Relaxed structures: I-42d MgSiAs2(101) on C2/m Ga2O3(100)

2 cells of MgSiAs2(101) on 4 of Ga2O3(100), with [010] along [001]; the film is strained by −0.3% and −1.6% in the plane and +0.8% along its normal. The learned potential PET-MAD placed the film on the substrate, for up to three pairs of terminations. DFT then relaxed up to 6 Å on each side of the interface, with the rest of the substrate held and the rest of the film rigid, and the same atoms of each slab alone.

The interface (40 As, 64 Ga, 20 Mg, 96 O and 20 Si atoms), relaxed in r2SCAN+rVV10:
240
Lattice="0 5.807 0 -12.1587 0 0 0 0 64" pbc="T T F"
O -10.641 1.219 7.363
O -7.601 1.219 7.363
O -4.562 1.219 7.363
O -1.522 1.219 7.363
O -10.639 4.522 7.381
O -7.599 4.522 7.381
O -4.56 4.522 7.381
O -1.52 4.522 7.381
Ga -9.121 5.777 7.64
Ga -6.081 5.777 7.64
Ga -3.042 5.777 7.64
Ga -0.002 5.777 7.64
Ga -10.639 2.866 8.241
Ga -7.6 2.866 8.241
Ga -4.56 2.866 8.241
Ga -1.52 2.866 8.241
O -9.12 2.854 9.302
O -6.08 2.854 9.302
O -3.04 2.854 9.302
O 0 2.854 9.302
O -9.119 5.8 9.53
O -6.079 5.8 9.53
O -3.04 5.8 9.53
O 0 5.8 9.53
Ga -10.639 5.769 10.545
Ga -7.599 5.769 10.545
Ga -4.559 5.769 10.545
Ga -1.52 5.769 10.545
Ga -9.121 2.958 11.251
Ga -6.081 2.958 11.251
Ga -3.042 2.958 11.251
Ga -0.002 2.958 11.251
O -10.641 4.153 11.386
O -7.601 4.153 11.386
O -4.561 4.153 11.386
O -1.522 4.153 11.386
O -10.64 1.573 11.456
O -7.6 1.573 11.456
O -4.561 1.573 11.456
O -1.521 1.573 11.456
O -9.119 2.749 13.274
O -6.079 2.749 13.274
O -3.04 2.749 13.274
O 0 2.749 13.274
O -9.119 0.141 13.363
O -6.079 0.141 13.363
O -3.04 0.141 13.363
O 0 0.141 13.363
Ga -10.639 1.353 13.443
Ga -7.599 1.353 13.443
Ga -4.559 1.353 13.443
Ga -1.52 1.353 13.443
Ga -9.119 4.341 14.25
Ga -6.079 4.341 14.25
Ga -3.04 4.341 14.25
Ga 0 4.341 14.25
O -10.639 4.299 15.289
O -7.599 4.299 15.289
O -4.559 4.299 15.289
O -1.52 4.299 15.289
O -10.639 1.485 15.373
O -7.599 1.485 15.373
O -4.559 1.485 15.373
O -1.52 1.485 15.373
Ga -9.119 1.442 16.412
Ga -6.079 1.442 16.412
Ga -3.04 1.442 16.412
Ga 0 1.442 16.412
Ga -10.639 4.431 17.219
Ga -7.599 4.431 17.219
Ga -4.559 4.431 17.219
Ga -1.52 4.431 17.219
O -9.119 5.643 17.299
O -6.079 5.643 17.299
O -3.04 5.643 17.299
O 0 5.643 17.299
O -9.119 3.035 17.387
O -6.079 3.035 17.387
O -3.04 3.035 17.387
O 0 3.035 17.387
O -10.639 4.206 19.216
O -7.599 4.206 19.216
O -4.559 4.206 19.216
O -1.52 4.206 19.216
O -10.639 1.599 19.304
O -7.599 1.599 19.304
O -4.559 1.599 19.304
O -1.52 1.599 19.304
Ga -9.119 2.811 19.384
Ga -6.079 2.811 19.384
Ga -3.04 2.811 19.384
Ga 0 2.811 19.384
Ga -10.639 5.799 20.192
Ga -7.599 5.799 20.192
Ga -4.559 5.799 20.192
Ga -1.52 5.799 20.192
O -9.119 5.756 21.23
O -6.079 5.756 21.23
O -3.04 5.756 21.23
O 0 5.756 21.23
O -9.119 2.943 21.314
O -6.079 2.943 21.314
O -3.04 2.943 21.314
O 0 2.943 21.314
Ga -10.639 2.9 22.353
Ga -7.599 2.9 22.353
Ga -4.559 2.9 22.353
Ga -1.52 2.9 22.353
Ga -9.119 0.081 23.161
Ga -6.079 0.081 23.161
Ga -3.04 0.081 23.161
Ga 0 0.081 23.161
O -10.639 1.293 23.241
O -7.599 1.293 23.241
O -4.559 1.293 23.241
O -1.52 1.293 23.241
O -10.639 4.492 23.329
O -7.599 4.492 23.329
O -4.559 4.492 23.329
O -1.52 4.492 23.329
O -0.001 5.65 25.125
O -9.124 5.661 25.132
O -9.128 3.079 25.201
O -6.051 3.07 25.241
O -0.005 3.071 25.189
O -6.052 5.678 25.167
O -3.054 5.671 25.189
O -3.045 3.075 25.31
Ga -10.646 4.273 25.314
Ga -7.589 4.263 25.31
Ga -1.519 4.275 25.336
Ga -4.561 4.288 25.368
Ga -12.15 1.457 26.018
Ga -9.115 1.462 26.036
Ga -6.024 1.467 26.132
Ga -3.052 1.457 26.176
O -10.645 1.399 27.057
O -1.463 1.362 27.09
O -7.6 1.505 27.059
O -4.555 1.444 27.245
O -7.62 4.449 27.204
O -10.673 4.374 27.253
O -1.47 4.377 27.276
O -4.6 4.361 27.363
Ga -3.008 4.313 28.315
Ga -9.125 4.358 28.258
Ga -12.144 4.281 28.351
Ga -6.165 4.477 28.35
Ga -10.6 1.444 28.946
Ga -7.661 1.492 28.931
Ga -1.468 1.413 28.977
O -9.117 0.185 29.14
O -9.223 2.741 29.15
O -2.889 2.676 29.111
O -2.889 0.111 29.234
O -6.137 0.324 29.197
Ga -4.387 1.342 29.236
O -12.133 2.613 29.193
O -12.059 0.051 29.448
O -6.642 3.073 29.454
Mg -7.216 3.085 31.371
As -4.811 1.984 31.548
Mg -11.544 5.586 31.465
As -9.324 1.513 32.131
As -3.237 3.938 32.149
Si -10.966 3.22 32.661
Si -4.697 0.025 32.925
As -0.533 1.614 33.221
As -6.773 4.75 33.277
Si -8.645 0.161 34.043
Si -2.418 2.748 34.086
As -10.233 4.348 34.623
As -4.19 1.394 34.743
Mg -0.068 0.049 35.319
Mg -6.213 3.015 35.272
As -7.988 1.265 36.032
As -1.903 4.088 35.978
Mg -9.886 2.855 36.689
Mg -3.807 5.759 36.689
As -11.858 1.393 37.534
As -5.778 4.296 37.534
Si -1.477 2.85 37.989
Si -7.556 5.754 37.989
As -3.348 1.597 38.647
As -9.427 4.5 38.647
Si -5.225 2.85 39.297
Si -11.305 5.754 39.297
As -6.999 1.391 39.754
As -0.92 4.295 39.754
Mg -8.974 2.851 40.602
Mg -2.894 5.755 40.602
As -10.856 1.187 41.246
As -4.776 4.091 41.246
Mg -0.575 2.855 41.894
Mg -6.654 5.759 41.894
As -2.547 1.393 42.739
As -8.626 4.296 42.739
Si -4.325 2.85 43.194
Si -10.404 5.754 43.194
As -6.195 1.597 43.852
As -0.116 4.5 43.852
Si -8.073 2.85 44.502
Si -1.994 5.754 44.502
As -9.847 1.391 44.959
As -3.768 4.295 44.959
Mg -11.822 2.851 45.807
Mg -5.742 5.755 45.807
As -1.545 1.187 46.451
As -7.624 4.091 46.451
Mg -3.423 2.855 47.099
Mg -9.502 5.759 47.099
As -5.395 1.393 47.944
As -11.474 4.296 47.944
Si -7.172 2.85 48.399
Si -1.093 5.754 48.399
As -9.043 1.597 49.057
As -2.964 4.5 49.057
Si -10.921 2.85 49.707
Si -4.841 5.754 49.707
As -0.536 1.391 50.164
As -6.616 4.295 50.164
Mg -2.511 2.851 51.012
Mg -8.59 5.755 51.012
As -4.401 1.168 51.697
As -10.468 4.115 51.692
Mg -6.327 2.824 52.259
Mg -0.085 0.124 52.403
As -2.062 4.274 53.019
As -8.266 1.354 53.145
Si -3.878 5.611 53.566
Si -9.88 2.982 53.718
As -5.778 4.38 54.301
As -11.814 1.837 54.489
Si -7.558 0.074 55.04
Si -1.681 3.059 54.969
As -3.162 1.062 55.499
Mg -5.797 1.988 55.57
As -9.228 4.24 55.641
Mg -11.589 5.431 55.826
As -1.923 4.849 56.625

The strained slab of I-42d MgSiAs2(101) alone (40 As, 20 Mg and 20 Si atoms), relaxed in r2SCAN+rVV10:
80
Lattice="0 5.807 0 -12.1587 0 0 0 0 40.32" pbc="T T F"
As -4.496 1.889 7.391
Mg -6.894 2.548 8.139
As -3.235 3.914 8.376
Mg -11.303 5.508 8.423
As -9.22 1.373 8.509
Si -4.68 0.086 9.047
Si -10.896 3.025 9.032
As -6.683 4.674 9.592
As -0.529 1.575 9.675
Si -8.552 0.043 10.413
Si -2.471 2.756 10.356
As -4.174 1.309 10.969
As -10.24 4.315 10.957
Mg -6.115 2.975 11.628
Mg -0.102 5.792 11.729
As -1.952 4.05 12.301
As -7.97 1.25 12.358
Mg -9.894 2.846 13.02
Mg -3.814 5.75 13.02
As -11.866 1.384 13.864
As -5.786 4.287 13.864
Si -1.485 2.841 14.319
Si -7.564 5.745 14.319
As -3.356 1.588 14.977
As -9.435 4.491 14.977
Si -5.233 2.841 15.627
Si -11.312 5.745 15.627
As -7.007 1.382 16.084
As -0.928 4.286 16.084
Mg -8.982 2.842 16.933
Mg -2.902 5.746 16.933
As -10.863 1.178 17.576
As -4.784 4.082 17.576
Mg -0.583 2.846 18.225
Mg -6.662 5.75 18.225
As -2.555 1.384 19.069
As -8.634 4.287 19.069
Si -4.332 2.841 19.524
Si -10.412 5.745 19.524
As -6.203 1.588 20.182
As -0.124 4.491 20.182
Si -8.081 2.841 20.832
Si -2.002 5.745 20.832
As -9.855 1.382 21.289
As -3.776 4.286 21.289
Mg -11.829 2.842 22.138
Mg -5.75 5.746 22.138
As -1.553 1.178 22.781
As -7.632 4.082 22.781
Mg -3.431 2.846 23.43
Mg -9.51 5.75 23.43
As -5.402 1.384 24.274
As -11.482 4.287 24.274
Si -7.18 2.841 24.729
Si -1.101 5.745 24.729
As -9.051 1.588 25.387
As -2.972 4.491 25.387
Si -10.929 2.841 26.038
Si -4.849 5.745 26.038
As -0.544 1.382 26.494
As -6.624 4.286 26.494
Mg -2.519 2.842 27.343
Mg -8.598 5.746 27.343
As -4.409 1.159 28.027
As -10.476 4.106 28.022
Mg -6.335 2.815 28.589
Mg -0.092 0.115 28.733
As -2.07 4.265 29.349
As -8.274 1.345 29.475
Si -3.886 5.602 29.896
Si -9.888 2.973 30.048
As -5.786 4.371 30.632
As -11.821 1.828 30.819
Si -1.689 3.05 31.299
Si -7.566 0.065 31.37
As -3.17 1.053 31.829
Mg -5.805 1.978 31.9
As -9.236 4.231 31.971
Mg -11.597 5.421 32.156
As -1.931 4.84 32.955

The interface (40 As, 64 Ga, 20 Mg, 96 O and 20 Si atoms), relaxed in r2SCAN+rVV10:
240
Lattice="0 5.807 0 -12.1587 0 0 0 0 64" pbc="T T F"
O -10.641 1.219 7.078
O -7.601 1.219 7.078
O -4.562 1.219 7.078
O -1.522 1.219 7.078
O -10.639 4.522 7.097
O -7.599 4.522 7.097
O -4.56 4.522 7.097
O -1.52 4.522 7.097
Ga -9.121 5.777 7.355
Ga -6.081 5.777 7.355
Ga -3.042 5.777 7.355
Ga -0.002 5.777 7.355
Ga -10.639 2.866 7.956
Ga -7.6 2.866 7.956
Ga -4.56 2.866 7.956
Ga -1.52 2.866 7.956
O -9.12 2.854 9.018
O -6.08 2.854 9.018
O -3.04 2.854 9.018
O 0 2.854 9.018
O -9.119 5.8 9.246
O -6.079 5.8 9.246
O -3.04 5.8 9.246
O 0 5.8 9.246
Ga -10.639 5.769 10.261
Ga -7.599 5.769 10.261
Ga -4.559 5.769 10.261
Ga -1.52 5.769 10.261
Ga -9.121 2.958 10.967
Ga -6.081 2.958 10.967
Ga -3.042 2.958 10.967
Ga -0.002 2.958 10.967
O -10.641 4.153 11.102
O -7.601 4.153 11.102
O -4.561 4.153 11.102
O -1.522 4.153 11.102
O -10.64 1.573 11.171
O -7.6 1.573 11.171
O -4.561 1.573 11.171
O -1.521 1.573 11.171
O -9.119 2.749 12.99
O -6.079 2.749 12.99
O -3.04 2.749 12.99
O 0 2.749 12.99
O -9.119 0.141 13.078
O -6.079 0.141 13.078
O -3.04 0.141 13.078
O 0 0.141 13.078
Ga -10.639 1.353 13.158
Ga -7.599 1.353 13.158
Ga -4.559 1.353 13.158
Ga -1.52 1.353 13.158
Ga -9.119 4.341 13.966
Ga -6.079 4.341 13.966
Ga -3.04 4.341 13.966
Ga 0 4.341 13.966
O -10.639 4.299 15.005
O -7.599 4.299 15.005
O -4.559 4.299 15.005
O -1.52 4.299 15.005
O -10.639 1.485 15.088
O -7.599 1.485 15.088
O -4.559 1.485 15.088
O -1.52 1.485 15.088
Ga -9.119 1.442 16.127
Ga -6.079 1.442 16.127
Ga -3.04 1.442 16.127
Ga 0 1.442 16.127
Ga -10.639 4.431 16.935
Ga -7.599 4.431 16.935
Ga -4.559 4.431 16.935
Ga -1.52 4.431 16.935
O -9.119 5.643 17.015
O -6.079 5.643 17.015
O -3.04 5.643 17.015
O 0 5.643 17.015
O -9.119 3.035 17.103
O -6.079 3.035 17.103
O -3.04 3.035 17.103
O 0 3.035 17.103
O -10.639 4.206 18.931
O -7.599 4.206 18.931
O -4.559 4.206 18.931
O -1.52 4.206 18.931
O -10.639 1.599 19.02
O -7.599 1.599 19.02
O -4.559 1.599 19.02
O -1.52 1.599 19.02
Ga -9.119 2.811 19.099
Ga -6.079 2.811 19.099
Ga -3.04 2.811 19.099
Ga 0 2.811 19.099
Ga -10.639 5.799 19.907
Ga -7.599 5.799 19.907
Ga -4.559 5.799 19.907
Ga -1.52 5.799 19.907
O -9.119 5.756 20.946
O -6.079 5.756 20.946
O -3.04 5.756 20.946
O 0 5.756 20.946
O -9.119 2.943 21.03
O -6.079 2.943 21.03
O -3.04 2.943 21.03
O 0 2.943 21.03
Ga -10.639 2.9 22.069
Ga -7.599 2.9 22.069
Ga -4.559 2.9 22.069
Ga -1.52 2.9 22.069
Ga -9.119 0.081 22.876
Ga -6.079 0.081 22.876
Ga -3.04 0.081 22.876
Ga 0 0.081 22.876
O -10.639 1.293 22.956
O -7.599 1.293 22.956
O -4.559 1.293 22.956
O -1.52 1.293 22.956
O -10.639 4.492 23.044
O -7.599 4.492 23.044
O -4.559 4.492 23.044
O -1.52 4.492 23.044
O -12.139 5.641 24.828
O -12.135 3.059 24.853
O -9.109 3.055 24.919
O -9.109 5.663 24.867
O -6.064 5.675 24.907
O -3.076 5.661 24.892
O -6.07 3.047 24.988
O -3.068 3.069 24.997
Ga -1.503 4.244 25.005
Ga -10.623 4.262 25.031
Ga -7.599 4.259 25.048
Ga -4.581 4.275 25.062
Ga -12.122 1.453 25.697
Ga -9.099 1.459 25.808
Ga -3.096 1.447 25.854
Ga -6.044 1.453 25.913
O -1.479 1.439 26.712
O -10.652 1.43 26.791
O -7.603 1.467 26.871
O -1.428 4.382 26.891
O -4.549 1.444 27.016
O -10.637 4.34 26.966
O -7.642 4.385 26.968
O -4.608 4.318 27.054
Ga -2.971 4.283 27.887
Ga -12.132 4.29 28.027
Ga -9.14 4.341 28.054
Ga -6.167 4.363 28.064
Ga -1.438 1.315 28.556
Ga -10.641 1.418 28.702
O -2.89 0.072 28.814
Ga -7.691 1.47 28.778
O -12.123 0.14 28.903
O -9.156 0.169 28.936
O -9.225 2.709 28.93
O -2.588 2.828 28.922
O -6.187 0.189 28.96
Ga -4.499 1.123 29.022
O -12.138 2.7 29.041
O -6.482 2.954 29.221
Mg -1.789 3.182 30.722
As -4.081 1.989 31.216
Mg -6.345 3.206 31.215
As -8.329 1.685 32.055
As -1.751 5.076 32.429
Si -3.801 0.365 32.801
As -11.931 2.045 32.944
Si -9.88 3.063 33.079
As -5.758 4.876 33.171
Si -7.535 0.403 33.892
Si -1.508 3.338 33.983
As -9.408 4.841 34.422
As -3.286 1.88 34.539
Mg -11.491 0.486 35.105
Mg -5.31 3.315 35.217
As -7.151 1.612 35.878
As -1.029 4.525 35.936
Mg -2.954 0.367 36.547
Mg -9.033 3.271 36.547
As -11.005 1.809 37.392
As -4.926 4.712 37.392
Si -6.704 0.363 37.846
Si -0.624 3.266 37.846
As -2.495 2.013 38.504
As -8.575 4.916 38.504
Si -10.452 0.363 39.155
Si -4.373 3.266 39.155
As -6.147 1.807 39.611
As -0.068 4.71 39.611
Mg -2.042 0.364 40.46
Mg -8.121 3.267 40.46
As -10.003 1.603 41.103
As -3.924 4.506 41.103
Mg -5.802 0.367 41.752
Mg -11.881 3.271 41.752
As -1.694 1.809 42.597
As -7.774 4.712 42.597
Si -9.551 0.363 43.052
Si -3.472 3.266 43.052
As -5.343 2.013 43.709
As -11.422 4.916 43.709
Si -1.141 0.363 44.36
Si -7.22 3.266 44.36
As -8.995 1.807 44.816
As -2.915 4.71 44.816
Mg -4.89 0.364 45.665
Mg -10.969 3.267 45.665
As -0.692 1.603 46.308
As -6.772 4.506 46.308
Mg -8.65 0.367 46.957
Mg -2.57 3.271 46.957
As -4.542 1.809 47.802
As -10.621 4.712 47.802
Si -0.241 0.363 48.257
Si -6.32 3.266 48.257
As -8.191 2.013 48.914
As -2.111 4.916 48.914
Si -3.989 0.363 49.565
Si -10.068 3.266 49.565
As -11.843 1.807 50.021
As -5.763 4.71 50.021
Mg -7.738 0.364 50.87
Mg -1.658 3.267 50.87
As -3.572 1.636 51.448
As -9.617 4.487 51.541
Mg -11.553 0.331 52.136
Mg -5.317 3.355 52.273
As -7.339 1.861 52.986
As -1.362 4.689 53.029
Si -3.113 0.455 53.387
Si -9.207 3.228 53.514
As -11.096 1.974 54.111
Si -6.917 0.061 54.317
As -4.826 4.904 54.388
Si -0.808 3.229 54.876
As -2.803 1.991 55.135
As -8.513 4.557 55.353
Mg -10.884 5.708 55.683
Mg -2.441 5.456 56.105
As -0.406 4.213 56.933

The strained slab of I-42d MgSiAs2(101) alone (40 As, 20 Mg and 20 Si atoms), relaxed in r2SCAN+rVV10:
80
Lattice="0 5.807 0 -12.1587 0 0 0 0 40.32" pbc="T T F"
As -4.275 1.195 6.93
Mg -2.39 2.694 7.58
Mg -5.93 2.766 8.155
As -8.252 1.584 8.529
As -1.767 4.869 8.722
Si -3.775 0.299 9.016
As -11.88 1.951 9.482
Si -9.805 2.915 9.61
As -5.641 4.812 9.74
Si -7.503 0.285 10.358
Si -1.459 3.284 10.438
As -3.24 1.758 10.846
As -9.392 4.755 10.874
Mg -11.444 0.41 11.604
Mg -5.205 3.201 11.733
As -7.128 1.547 12.323
As -1.034 4.484 12.392
Mg -2.938 0.324 12.996
Mg -9.018 3.227 12.996
As -10.99 1.765 13.841
As -4.91 4.668 13.841
Si -6.688 0.319 14.296
Si -0.609 3.222 14.296
As -2.48 1.969 14.954
As -8.559 4.872 14.954
Si -10.437 0.319 15.604
Si -4.357 3.222 15.604
As -6.131 1.763 16.061
As -0.052 4.667 16.061
Mg -2.026 0.32 16.909
Mg -8.106 3.223 16.909
As -9.988 1.559 17.553
As -3.908 4.463 17.553
Mg -5.786 0.324 18.201
Mg -11.866 3.227 18.201
As -1.679 1.765 19.046
As -7.758 4.668 19.046
Si -9.536 0.319 19.501
Si -3.457 3.222 19.501
As -5.327 1.969 20.159
As -11.407 4.872 20.159
Si -1.126 0.319 20.809
Si -7.205 3.222 20.809
As -8.979 1.763 21.266
As -2.9 4.667 21.266
Mg -4.874 0.32 22.114
Mg -10.954 3.223 22.114
As -0.677 1.559 22.758
As -6.756 4.463 22.758
Mg -8.634 0.324 23.407
Mg -2.555 3.227 23.407
As -4.527 1.765 24.251
As -10.606 4.668 24.251
Si -0.225 0.319 24.706
Si -6.304 3.222 24.706
As -8.175 1.969 25.364
As -2.096 4.872 25.364
Si -3.973 0.319 26.014
Si -10.053 3.222 26.014
As -11.827 1.763 26.471
As -5.748 4.667 26.471
Mg -7.722 0.32 27.32
Mg -1.643 3.223 27.32
As -3.557 1.592 27.898
As -9.602 4.444 27.991
Mg -11.537 0.287 28.586
Mg -5.301 3.312 28.723
As -7.323 1.818 29.436
As -1.346 4.645 29.479
Si -3.097 0.412 29.837
Si -9.191 3.184 29.963
As -11.081 1.931 30.56
Si -6.901 0.017 30.767
As -4.811 4.86 30.837
Si -0.792 3.185 31.326
As -2.787 1.947 31.585
As -8.497 4.513 31.803
Mg -10.868 5.664 32.133
Mg -2.425 5.413 32.555
As -0.39 4.169 33.382
